Relaxed surfaces of HfCa2O4 (Pbam)

Miller indices refer to the conventional cell with roughly a = 5.8 Å, b = 9.7 Å, c = 3.3 Å. A slab's termination, or an adsorbate's site, needn't be the most stable one. Unless it was free, the lattice is the bulk crystal's, which may come from another functional.

A (111) slab (12 Ca, 6 Hf and 24 O atoms), relaxed in RPBE:
42
Lattice="6.679 0 0 1.6397 10.5006 0 0 0 22.3675" pbc="T T F"
O 1.686 2.938 7.542
O 4.579 4.348 7.836
Ca 2.853 8.203 7.887
Ca 6.132 2.714 8
O 1.994 10.254 7.99
O 7.296 7.801 8.193
O 4.401 1.128 8.529
Hf 2.695 4.326 8.538
Ca 5.588 6.244 8.704
Hf 6.832 9.766 8.671
Ca 2.097 0.991 8.82
O 4.776 9.017 9.029
O 3.147 6.318 9.154
O 7.33 4.851 9.45
O 6.816 1.99 10.195
O 2.897 3.433 10.341
Ca 1.288 7.016 10.515
O 7.028 9.605 10.665
Ca 4.536 1.837 10.838
O 5.697 6.953 11.065
Hf 0.88 3.677 11.184
Hf 5.039 8.927 11.184
O 2.742 0.4 11.302
Ca 3.903 5.516 11.53
O 3.051 8.249 11.703
Ca 0.472 0.337 11.852
O 5.542 3.92 12.027
O 1.623 5.363 12.172
O 1.109 2.502 12.918
O 5.292 1.035 13.213
O 5.302 8.836 13.339
Ca 6.342 6.362 13.548
Ca 2.85 1.109 13.664
Hf 3.246 8.088 13.697
Hf 5.744 3.027 13.829
O 4.038 6.225 13.839
O 2.783 10.053 14.174
Ca 2.307 4.639 14.367
O 1.406 7.6 14.378
O 3.86 3.005 14.532
Ca 7.225 9.65 14.48
O 6.753 4.415 14.825

A (111) slab with H added as an adsorbate (12 Ca, 1 H, 6 Hf and 24 O atoms), relaxed in RPBE with the first 23 atoms held:
43
Lattice="6.679 0 0 1.6397 10.5006 0 0 0 22.3675" pbc="T T F"
O 1.686 2.938 6.292
O 4.579 4.348 6.586
Ca 2.853 8.203 6.637
O 1.994 10.254 6.74
Ca 6.132 2.714 6.75
O 7.296 7.801 6.943
O 4.401 1.128 7.279
Hf 2.695 4.326 7.288
Hf 6.832 9.766 7.421
Ca 5.588 6.244 7.454
Ca 2.097 0.991 7.57
O 4.776 9.017 7.779
O 3.147 6.318 7.904
O 7.33 4.851 8.2
O 6.816 1.99 8.945
O 2.897 3.433 9.091
Ca 1.288 7.016 9.265
O 7.028 9.605 9.415
Ca 4.536 1.837 9.588
O 5.697 6.953 9.815
Hf 0.88 3.677 9.934
Hf 5.039 8.927 9.934
O 2.742 0.4 10.052
Ca 3.899 5.526 10.264
O 3.068 8.221 10.475
Ca 0.472 0.275 10.58
O 5.548 3.909 10.803
O 1.598 5.367 10.957
O 1.078 2.567 11.751
O 5.231 1.068 11.911
O 5.352 8.799 12.073
Ca 6.344 6.502 12.183
Ca 2.812 1.128 12.502
Hf 5.709 2.918 12.546
Hf 3.272 8.109 12.483
O 4.088 6.221 12.57
O 2.729 10.066 12.807
Ca 2.388 4.765 13.123
O 1.456 7.546 13.173
O 3.87 3.088 13.261
Ca 7.218 9.64 13.327
O 6.751 4.424 13.768
H 6.336 4.664 14.612

A (111) slab with H added as an adsorbate (12 Ca, 1 H, 6 Hf and 24 O atoms), relaxed in RPBE with the first 23 atoms held:
43
Lattice="6.679 0 0 1.6397 10.5006 0 0 0 22.3675" pbc="T T F"
O 1.686 2.938 6.292
O 4.579 4.348 6.586
Ca 2.853 8.203 6.637
O 1.994 10.254 6.74
Ca 6.132 2.714 6.75
O 7.296 7.801 6.943
O 4.401 1.128 7.279
Hf 2.695 4.326 7.288
Hf 6.832 9.766 7.421
Ca 5.588 6.244 7.454
Ca 2.097 0.991 7.57
O 4.776 9.017 7.779
O 3.147 6.318 7.904
O 7.33 4.851 8.2
O 6.816 1.99 8.945
O 2.897 3.433 9.091
Ca 1.288 7.016 9.265
O 7.028 9.605 9.415
Ca 4.536 1.837 9.588
O 5.697 6.953 9.815
Hf 0.88 3.677 9.934
Hf 5.039 8.927 9.934
O 2.742 0.4 10.052
Ca 3.895 5.504 10.239
O 3.099 8.182 10.549
Ca 0.448 0.327 10.606
O 5.53 3.923 10.722
O 1.636 5.387 10.936
O 1.09 2.598 11.745
O 5.251 1.077 11.956
O 5.369 8.775 12.08
Ca 6.464 6.526 12.172
Ca 2.866 1.158 12.461
Hf 5.682 3.069 12.552
Hf 3.283 8.223 12.562
O 4.084 6.166 12.802
O 2.753 10.108 12.82
Ca 2.091 4.568 13.106
O 3.795 3.132 13.19
O 1.48 7.629 13.174
Ca 7.18 9.693 13.325
O 6.547 4.594 13.513
H 4.565 5.637 13.471
